Relaxed structures: P-31c Ti6O(10-10) on Pmmn CrSBr(001)

2 cells of Ti6O(10-10) on 6 of CrSBr(001), with [0001] along [010]; the film is strained by +3.7% and +0.6% in the plane and −2.4% along its normal. The learned potential PET-MAD placed the film on the substrate, for up to three pairs of terminations. DFT then relaxed up to 6 Å on each side of the interface, with the rest of the substrate held and the rest of the film rigid, and the same atoms of each slab alone.

The interface (36 Br, 36 Cr, 12 O, 36 S and 72 Ti atoms), relaxed in r2SCAN+rVV10:
192
Lattice="0 9.4919 0 -10.5758 0 0 0 0 50.4" pbc="T T F"
Br -7.051 2.373 7.552
Br -3.525 2.373 7.552
Br 0 2.373 7.552
Br -7.051 7.119 7.552
Br -3.525 7.119 7.552
Br 0 7.119 7.552
Cr -8.813 2.373 9.329
Cr -5.288 2.373 9.329
Cr -1.763 2.373 9.329
Cr -8.813 7.119 9.329
Cr -5.288 7.119 9.329
Cr -1.763 7.119 9.329
S -8.813 0 9.734
S -5.288 0 9.734
S -1.763 0 9.734
S -8.813 4.746 9.734
S -5.288 4.746 9.734
S -1.763 4.746 9.734
S -7.051 2.373 10.942
S -3.525 2.373 10.942
S 0 2.373 10.942
S -7.051 7.119 10.942
S -3.525 7.119 10.942
S 0 7.119 10.942
Cr -7.051 0 11.346
Cr -3.525 0 11.346
Cr 0 0 11.346
Cr -7.051 4.746 11.346
Cr -3.525 4.746 11.346
Cr 0 4.746 11.346
Br -8.813 0 13.124
Br -5.288 0 13.124
Br -1.763 0 13.124
Br -8.813 4.746 13.124
Br -5.288 4.746 13.124
Br -1.763 4.746 13.124
Br -7.051 2.373 15.526
Br -3.525 2.373 15.526
Br 0 2.373 15.526
Br -7.051 7.119 15.526
Br -3.525 7.119 15.526
Br 0 7.119 15.526
Cr -8.813 2.373 17.303
Cr -5.288 2.373 17.303
Cr -1.763 2.373 17.303
Cr -8.813 7.119 17.303
Cr -5.288 7.119 17.303
Cr -1.763 7.119 17.303
S -8.813 0 17.707
S -5.288 0 17.707
S -1.763 0 17.707
S -8.813 4.746 17.707
S -5.288 4.746 17.707
S -1.763 4.746 17.707
S -7.051 2.373 18.916
S -3.525 2.373 18.916
S 0 2.373 18.916
S -7.051 7.119 18.916
S -3.525 7.119 18.916
S 0 7.119 18.916
Cr -7.051 0 19.32
Cr -3.525 0 19.32
Cr 0 0 19.32
Cr -7.051 4.746 19.32
Cr -3.525 4.746 19.32
Cr 0 4.746 19.32
Br -8.813 0 21.097
Br -5.288 0 21.097
Br -1.763 0 21.097
Br -8.813 4.746 21.097
Br -5.288 4.746 21.097
Br -1.763 4.746 21.097
Br -7.051 2.373 23.499
Br -3.525 2.373 23.499
Br 0 2.373 23.499
Br -7.051 7.119 23.499
Br -3.525 7.119 23.499
Br 0 7.119 23.499
Cr -8.815 2.385 25.271
Cr -5.289 2.373 25.281
Cr -1.763 2.363 25.272
Cr -8.814 7.127 25.272
Cr -5.288 7.118 25.28
Cr -1.764 7.111 25.273
S -8.831 0.011 25.628
S -1.745 4.737 25.63
S -5.292 0.001 25.663
S -5.281 4.745 25.662
S -8.817 4.758 25.65
S -1.76 9.482 25.651
S -3.522 2.348 26.935
S -7.056 2.399 26.933
S 0 2.373 26.922
S -7.046 7.147 26.937
S -3.53 7.092 26.94
S -0.001 7.12 26.917
Cr -10.574 0.001 27.216
Cr -7.077 0.041 27.195
Cr -3.497 4.707 27.201
Cr 0 4.746 27.216
Cr -7.053 4.788 27.216
Cr -3.517 9.452 27.22
Br -1.748 0.038 29.228
Br -8.823 4.715 29.229
Br -1.744 4.8 29.162
Br -8.82 9.41 29.167
Br -5.329 0.088 29.26
Br -5.243 4.691 29.262
Ti -9.527 1.237 31.411
Ti -4.221 1.232 31.412
Ti -6.287 3.529 31.448
Ti -1.025 3.526 31.434
O -7.874 2.383 31.546
O -2.649 2.364 31.543
Ti -4.436 5.823 31.537
Ti -9.535 5.865 31.486
Ti -6.12 8.409 31.535
Ti -1.038 8.381 31.481
O -0.004 7.119 32.785
Ti -8.869 8.339 32.842
Ti -7.137 1.088 32.916
Ti -1.772 1.094 32.851
Ti -8.775 3.654 32.853
Ti -3.432 3.657 32.921
Ti -7.073 5.936 32.943
Ti -1.734 5.911 32.861
O -5.283 7.116 32.863
Ti -3.497 8.31 32.938
Ti -4.499 1.126 34.25
Ti -9.762 1.136 34.27
Ti -6.08 3.631 34.269
Ti -0.805 3.621 34.276
Ti -9.789 5.896 34.329
Ti -0.78 8.345 34.335
Ti -4.513 5.881 34.369
Ti -6.053 8.355 34.372
Ti -7.019 1.183 35.729
Ti -1.735 1.179 35.701
O -10.57 2.376 35.728
O -5.285 2.374 35.723
Ti -8.834 3.577 35.706
Ti -3.55 3.566 35.731
Ti -7.18 5.831 35.728
Ti -1.905 5.842 35.701
Ti -8.664 8.399 35.69
Ti -3.388 8.412 35.722
Ti -9.79 1.099 37.176
Ti -4.502 1.099 37.176
Ti -6.062 3.649 37.182
Ti -0.775 3.649 37.182
Ti -9.686 5.917 37.168
Ti -4.398 5.917 37.168
O -7.931 7.121 37.167
O -2.643 7.121 37.167
Ti -6.18 8.333 37.166
Ti -0.892 8.333 37.166
Ti -7.137 1.121 38.572
Ti -1.849 1.121 38.572
Ti -8.717 3.627 38.567
Ti -3.429 3.627 38.567
Ti -7.121 5.889 38.616
Ti -1.833 5.889 38.616
Ti -8.734 8.354 38.619
Ti -3.446 8.354 38.619
Ti -9.671 1.195 40.033
Ti -4.383 1.195 40.033
O -7.931 2.375 40.012
O -2.643 2.375 40.012
Ti -6.197 3.557 40.039
Ti -0.909 3.557 40.039
Ti -9.802 5.864 40.048
Ti -4.514 5.864 40.048
Ti -6.05 8.371 40.042
Ti -0.762 8.371 40.042
Ti -7.057 5.914 41.446
Ti -1.769 5.914 41.446
Ti -8.805 8.328 41.448
Ti -3.517 8.328 41.448
Ti -7.101 1.147 41.469
Ti -1.813 1.147 41.469
Ti -8.758 3.592 41.476
Ti -3.47 3.592 41.476
O -10.573 7.119 41.559
O -5.285 7.119 41.559
Ti -9.643 1.107 42.806
Ti -4.355 1.107 42.806
Ti -6.222 3.631 42.806
Ti -0.934 3.631 42.806
Ti -9.553 5.892 42.834
Ti -4.265 5.892 42.834
Ti -6.303 8.344 42.835
Ti -1.015 8.344 42.835

The strained slab of P-31c Ti6O(10-10) alone (12 O and 72 Ti atoms), relaxed in r2SCAN+rVV10:
84
Lattice="0 9.4919 0 -10.5758 0 0 0 0 25.6" pbc="T T F"
O -7.926 2.377 7.132
O -2.638 2.377 7.132
Ti -9.547 1.265 7.168
Ti -4.259 1.265 7.168
Ti -6.305 3.49 7.169
Ti -1.017 3.489 7.169
Ti -9.527 5.943 7.171
Ti -4.24 5.943 7.171
Ti -6.328 8.301 7.17
Ti -1.04 8.301 7.17
O -10.571 7.123 8.449
O -5.283 7.123 8.449
Ti -7.067 1.101 8.474
Ti -1.779 1.101 8.474
Ti -8.785 3.651 8.476
Ti -3.497 3.651 8.476
Ti -7.068 5.922 8.53
Ti -1.78 5.922 8.53
Ti -8.786 8.324 8.529
Ti -3.498 8.324 8.529
Ti -9.71 1.159 9.936
Ti -4.422 1.159 9.936
Ti -6.144 3.596 9.938
Ti -0.856 3.596 9.938
Ti -9.792 5.877 9.964
Ti -4.504 5.877 9.964
Ti -6.061 8.368 9.964
Ti -0.773 8.368 9.964
Ti -7.016 1.166 11.375
Ti -1.728 1.166 11.375
O -10.571 2.377 11.38
O -5.283 2.377 11.38
Ti -8.839 3.59 11.377
Ti -3.551 3.59 11.377
Ti -7.172 5.847 11.369
Ti -1.884 5.847 11.369
Ti -8.682 8.398 11.367
Ti -3.394 8.398 11.367
Ti -9.787 1.101 12.83
Ti -4.5 1.101 12.83
Ti -6.06 3.651 12.835
Ti -0.772 3.651 12.835
Ti -9.684 5.919 12.822
Ti -4.396 5.919 12.822
O -7.928 7.123 12.82
O -2.64 7.123 12.82
Ti -6.177 8.335 12.82
Ti -0.889 8.335 12.82
Ti -7.135 1.122 14.226
Ti -1.847 1.122 14.226
Ti -8.714 3.628 14.221
Ti -3.426 3.628 14.221
Ti -7.118 5.89 14.27
Ti -1.83 5.89 14.27
Ti -8.732 8.355 14.273
Ti -3.444 8.355 14.273
Ti -9.668 1.197 15.686
Ti -4.381 1.197 15.686
O -7.928 2.377 15.666
O -2.64 2.377 15.666
Ti -6.194 3.559 15.692
Ti -0.906 3.559 15.692
Ti -9.8 5.866 15.702
Ti -4.512 5.866 15.702
Ti -6.048 8.372 15.695
Ti -0.76 8.372 15.695
Ti -7.098 1.149 17.123
Ti -1.81 1.149 17.123
Ti -8.756 3.594 17.13
Ti -3.468 3.594 17.13
Ti -7.054 5.915 17.1
Ti -1.766 5.915 17.1
Ti -8.803 8.329 17.102
Ti -3.515 8.329 17.102
O -10.57 7.12 17.213
O -5.282 7.12 17.213
Ti -9.64 1.109 18.459
Ti -4.353 1.109 18.459
Ti -6.219 3.633 18.46
Ti -0.931 3.633 18.46
Ti -9.55 5.894 18.488
Ti -4.262 5.894 18.488
Ti -6.301 8.345 18.488
Ti -1.013 8.345 18.488

The interface (36 Br, 36 Cr, 12 O, 36 S and 72 Ti atoms), relaxed in r2SCAN+rVV10:
192
Lattice="0 9.4919 0 -10.5758 0 0 0 0 50.4" pbc="T T F"
Br -7.051 2.373 7.02
Br -3.525 2.373 7.02
Br 0 2.373 7.02
Br -7.051 7.119 7.02
Br -3.525 7.119 7.02
Br 0 7.119 7.02
Cr -8.813 2.373 8.797
Cr -5.288 2.373 8.797
Cr -1.763 2.373 8.797
Cr -8.813 7.119 8.797
Cr -5.288 7.119 8.797
Cr -1.763 7.119 8.797
S -8.813 0 9.202
S -5.288 0 9.202
S -1.763 0 9.202
S -8.813 4.746 9.202
S -5.288 4.746 9.202
S -1.763 4.746 9.202
S -7.051 2.373 10.41
S -3.525 2.373 10.41
S 0 2.373 10.41
S -7.051 7.119 10.41
S -3.525 7.119 10.41
S 0 7.119 10.41
Cr -7.051 0 10.814
Cr -3.525 0 10.814
Cr 0 0 10.814
Cr -7.051 4.746 10.814
Cr -3.525 4.746 10.814
Cr 0 4.746 10.814
Br -8.813 0 12.592
Br -5.288 0 12.592
Br -1.763 0 12.592
Br -8.813 4.746 12.592
Br -5.288 4.746 12.592
Br -1.763 4.746 12.592
Br -7.051 2.373 14.994
Br -3.525 2.373 14.994
Br 0 2.373 14.994
Br -7.051 7.119 14.994
Br -3.525 7.119 14.994
Br 0 7.119 14.994
Cr -8.813 2.373 16.771
Cr -5.288 2.373 16.771
Cr -1.763 2.373 16.771
Cr -8.813 7.119 16.771
Cr -5.288 7.119 16.771
Cr -1.763 7.119 16.771
S -8.813 0 17.175
S -5.288 0 17.175
S -1.763 0 17.175
S -8.813 4.746 17.175
S -5.288 4.746 17.175
S -1.763 4.746 17.175
S -7.051 2.373 18.384
S -3.525 2.373 18.384
S 0 2.373 18.384
S -7.051 7.119 18.384
S -3.525 7.119 18.384
S 0 7.119 18.384
Cr -7.051 0 18.788
Cr -3.525 0 18.788
Cr 0 0 18.788
Cr -7.051 4.746 18.788
Cr -3.525 4.746 18.788
Cr 0 4.746 18.788
Br -8.813 0 20.565
Br -5.288 0 20.565
Br -1.763 0 20.565
Br -8.813 4.746 20.565
Br -5.288 4.746 20.565
Br -1.763 4.746 20.565
Br -7.051 2.373 22.967
Br -3.525 2.373 22.967
Br 0 2.373 22.967
Br -7.051 7.119 22.967
Br -3.525 7.119 22.967
Br 0 7.119 22.967
Cr -8.826 7.114 24.742
Cr -5.298 7.114 24.722
Cr -1.766 7.114 24.732
Cr -8.832 2.372 24.773
Cr -5.297 2.37 24.754
Cr -1.763 2.369 24.758
S -8.924 -0.001 25.132
S -5.326 0.003 25.134
S -5.274 4.737 25.09
S -1.83 4.739 25.095
S -1.734 9.488 25.111
S -8.883 4.737 25.189
S -7.08 2.373 26.417
S -3.534 2.362 26.417
S -7.059 7.115 26.356
S -3.563 7.116 26.353
S -0.009 7.1 26.387
S -0.022 2.369 26.476
Cr -3.561 9.467 26.627
Cr -3.588 4.746 26.672
Cr -7.089 4.762 26.679
Cr -0.091 4.752 26.687
Cr -7.105 9.463 26.653
Cr -0.052 9.462 26.741
Br -1.922 4.968 28.595
Br -1.938 9.107 28.684
Br -5.48 5.177 28.819
Br -8.754 9.048 28.805
Br -5.413 1.087 29.202
Br -9.314 4.919 29.63
Ti -2.62 1.294 30.514
Ti -0.831 3.421 30.462
Ti -7.754 1.155 30.601
Ti -5.999 3.329 30.562
Ti -10.466 1.087 31.827
Ti -8.751 3.441 31.795
O -6.994 4.595 31.784
O -1.731 4.601 31.808
Ti -5.363 5.869 31.816
Ti -5.079 1.059 31.856
Ti -3.496 3.483 31.934
Ti -0.009 5.811 31.911
Ti -3.294 8.143 31.902
Ti -8.679 8.152 31.858
Ti -0.903 3.306 33.249
Ti -7.74 5.82 33.245
O -9.655 9.31 33.247
Ti -7.921 1.032 33.264
Ti -2.586 1.029 33.267
Ti -6.234 3.302 33.266
Ti -2.446 5.835 33.264
Ti -6.134 8.156 33.27
Ti -0.842 8.151 33.316
O -4.332 9.298 33.266
Ti -5.124 5.807 34.625
Ti -10.425 1.096 34.717
Ti -5.117 1.088 34.725
Ti -8.817 3.333 34.675
Ti -3.51 3.319 34.702
Ti -10.424 5.819 34.655
Ti -8.824 8.075 34.701
Ti -3.538 8.069 34.715
Ti -7.754 1.106 36.105
Ti -2.466 1.106 36.105
Ti -6.088 3.374 36.118
Ti -0.8 3.374 36.118
O -9.621 4.58 36.123
O -4.334 4.58 36.123
Ti -7.87 5.79 36.119
Ti -2.582 5.79 36.119
Ti -6.195 8.045 36.113
Ti -0.907 8.045 36.113
Ti -10.515 1.045 37.558
Ti -5.227 1.045 37.558
Ti -8.837 3.303 37.568
Ti -3.549 3.303 37.568
Ti -10.397 5.853 37.574
Ti -5.109 5.853 37.574
Ti -8.733 8.121 37.56
Ti -3.445 8.121 37.56
O -6.978 9.325 37.559
O -1.69 9.325 37.559
Ti -7.82 1.06 39.01
Ti -2.532 1.06 39.01
Ti -6.165 3.315 38.982
Ti -0.877 3.315 38.982
Ti -7.735 5.801 38.963
Ti -2.447 5.801 38.963
Ti -6.185 8.107 39.014
Ti -0.897 8.107 39.014
Ti -8.71 3.384 40.425
Ti -3.422 3.384 40.425
O -6.943 4.55 40.432
O -1.655 4.55 40.432
Ti -10.505 5.78 40.392
Ti -5.217 5.78 40.392
Ti -8.845 8.041 40.403
Ti -3.557 8.041 40.403
Ti -10.429 1.082 40.483
Ti -5.141 1.082 40.483
Ti -7.953 0.985 41.747
Ti -2.665 0.985 41.747
Ti -5.914 3.458 41.815
Ti -0.626 3.458 41.815
Ti -7.73 5.816 41.846
Ti -2.442 5.816 41.846
Ti -6.098 8.211 41.82
Ti -0.81 8.211 41.82
O -9.636 9.307 41.923
O -4.348 9.307 41.923
Ti -10.431 6.003 43.097
Ti -5.143 6.003 43.097
Ti -8.704 8.06 43.147
Ti -3.416 8.06 43.147

The strained slab of P-31c Ti6O(10-10) alone (12 O and 72 Ti atoms), relaxed in r2SCAN+rVV10:
84
Lattice="0 9.4919 0 -10.5758 0 0 0 0 25.92" pbc="T T F"
Ti -7.887 1.326 6.73
Ti -2.598 1.325 6.73
Ti -6.098 3.322 6.663
Ti -0.809 3.322 6.664
Ti -8.832 3.579 7.914
Ti -3.544 3.579 7.914
O -7.049 4.606 7.861
O -1.761 4.606 7.861
Ti -10.412 1.152 7.962
Ti -5.124 1.152 7.962
Ti -5.454 5.863 8.027
Ti -0.166 5.863 8.027
Ti -8.693 8.155 8.027
Ti -3.405 8.155 8.027
Ti -7.986 1.074 9.404
Ti -2.698 1.074 9.404
Ti -6.278 3.325 9.381
Ti -0.99 3.325 9.381
Ti -7.853 5.864 9.366
Ti -2.565 5.864 9.366
Ti -6.212 8.199 9.383
Ti -0.924 8.199 9.383
O -9.717 9.334 9.372
O -4.429 9.333 9.372
Ti -8.925 3.378 10.784
Ti -3.637 3.378 10.784
Ti -10.554 5.847 10.774
Ti -5.266 5.847 10.774
Ti -8.916 8.094 10.821
Ti -3.628 8.093 10.821
Ti -10.498 1.105 10.855
Ti -5.21 1.105 10.855
Ti -7.856 1.137 12.226
Ti -2.569 1.137 12.226
Ti -6.191 3.405 12.238
Ti -0.903 3.405 12.238
O -9.724 4.611 12.243
O -4.436 4.611 12.243
Ti -7.973 5.821 12.24
Ti -2.685 5.821 12.24
Ti -6.297 8.076 12.233
Ti -1.009 8.076 12.233
Ti -5.329 1.076 13.679
Ti -0.041 1.076 13.679
Ti -8.939 3.334 13.688
Ti -3.651 3.334 13.688
Ti -10.5 5.884 13.694
Ti -5.212 5.884 13.694
Ti -8.836 8.152 13.68
Ti -3.548 8.152 13.68
O -7.08 9.356 13.679
O -1.792 9.356 13.679
Ti -7.923 1.091 15.13
Ti -2.635 1.091 15.13
Ti -6.268 3.346 15.102
Ti -0.98 3.346 15.102
Ti -7.838 5.832 15.083
Ti -2.55 5.832 15.083
Ti -6.287 8.139 15.135
Ti -0.999 8.139 15.135
Ti -8.813 3.415 16.546
Ti -3.525 3.415 16.546
Ti -5.32 5.811 16.512
Ti -0.032 5.811 16.512
Ti -8.948 8.072 16.524
Ti -3.66 8.072 16.524
Ti -10.531 1.113 16.603
Ti -5.243 1.113 16.603
O -7.045 4.581 16.552
O -1.757 4.581 16.552
Ti -8.056 1.016 17.867
Ti -2.768 1.016 17.867
Ti -6.016 3.489 17.935
Ti -0.729 3.489 17.935
Ti -6.201 8.243 17.94
Ti -0.913 8.243 17.94
Ti -7.832 5.847 17.966
Ti -2.544 5.847 17.966
O -9.738 9.338 18.043
O -4.45 9.338 18.043
Ti -10.533 6.034 19.217
Ti -5.245 6.034 19.217
Ti -8.807 8.091 19.267
Ti -3.519 8.091 19.267

The strained slab of P-31c Ti6O(10-10) alone (12 O and 72 Ti atoms), relaxed in r2SCAN+rVV10:
84
Lattice="0 9.4919 0 -10.5758 0 0 0 0 25.6" pbc="T T F"
Ti -6.027 5.89 7.113
Ti -0.739 5.89 7.113
Ti -8.149 8.329 7.113
Ti -2.861 8.329 7.113
Ti -6.111 1.18 7.156
Ti -0.822 1.18 7.156
Ti -8.066 3.549 7.154
Ti -2.778 3.549 7.154
O -7.087 7.11 8.358
O -1.799 7.11 8.358
Ti -8.936 1.145 8.485
Ti -3.648 1.145 8.485
Ti -10.527 3.583 8.486
Ti -5.239 3.583 8.486
Ti -8.873 5.92 8.494
Ti -3.586 5.92 8.494
Ti -5.3 8.3 8.495
Ti -0.012 8.3 8.496
Ti -6.168 1.191 9.915
Ti -0.88 1.191 9.915
Ti -8.005 3.538 9.912
Ti -2.718 3.538 9.912
Ti -6.337 5.849 9.901
Ti -1.049 5.849 9.901
Ti -7.837 8.371 9.9
Ti -2.549 8.371 9.9
O -9.731 2.364 9.977
O -4.443 2.364 9.977
Ti -8.936 5.864 11.312
Ti -3.648 5.864 11.313
Ti -10.527 8.359 11.313
Ti -5.239 8.359 11.313
Ti -8.91 1.092 11.377
Ti -3.622 1.092 11.377
Ti -10.548 3.638 11.379
Ti -5.261 3.638 11.379
Ti -6.304 1.085 12.775
Ti -1.016 1.085 12.775
Ti -7.863 3.638 12.767
Ti -2.575 3.638 12.767
Ti -6.197 5.905 12.78
Ti -0.909 5.905 12.78
O -9.731 7.111 12.785
O -4.443 7.111 12.785
Ti -7.979 8.322 12.781
Ti -2.692 8.322 12.781
Ti -8.837 1.161 14.21
Ti -3.549 1.161 14.21
O -7.087 2.364 14.215
O -1.799 2.364 14.215
Ti -5.342 3.572 14.209
Ti -0.054 3.572 14.209
Ti -8.943 5.849 14.218
Ti -3.655 5.849 14.218
Ti -10.511 8.367 14.223
Ti -5.223 8.367 14.223
Ti -6.304 5.876 15.638
Ti -1.016 5.876 15.638
Ti -7.864 8.342 15.634
Ti -2.576 8.342 15.634
Ti -6.218 1.144 15.653
Ti -0.93 1.144 15.653
Ti -7.947 3.585 15.653
Ti -2.659 3.585 15.653
Ti -8.838 1.079 17.138
Ti -3.55 1.079 17.138
Ti -5.322 3.637 17.127
Ti -0.034 3.637 17.127
Ti -8.847 5.891 17.055
Ti -3.559 5.891 17.055
O -7.085 7.109 17.141
O -1.797 7.109 17.141
Ti -5.324 8.328 17.064
Ti -0.036 8.328 17.064
Ti -6.043 1.244 18.434
Ti -0.755 1.244 18.434
Ti -8.123 3.479 18.426
Ti -2.835 3.479 18.426
Ti -6.059 5.944 18.441
Ti -0.771 5.944 18.441
Ti -8.109 8.264 18.446
Ti -2.821 8.264 18.446
O -9.726 2.359 18.49
O -4.439 2.359 18.49
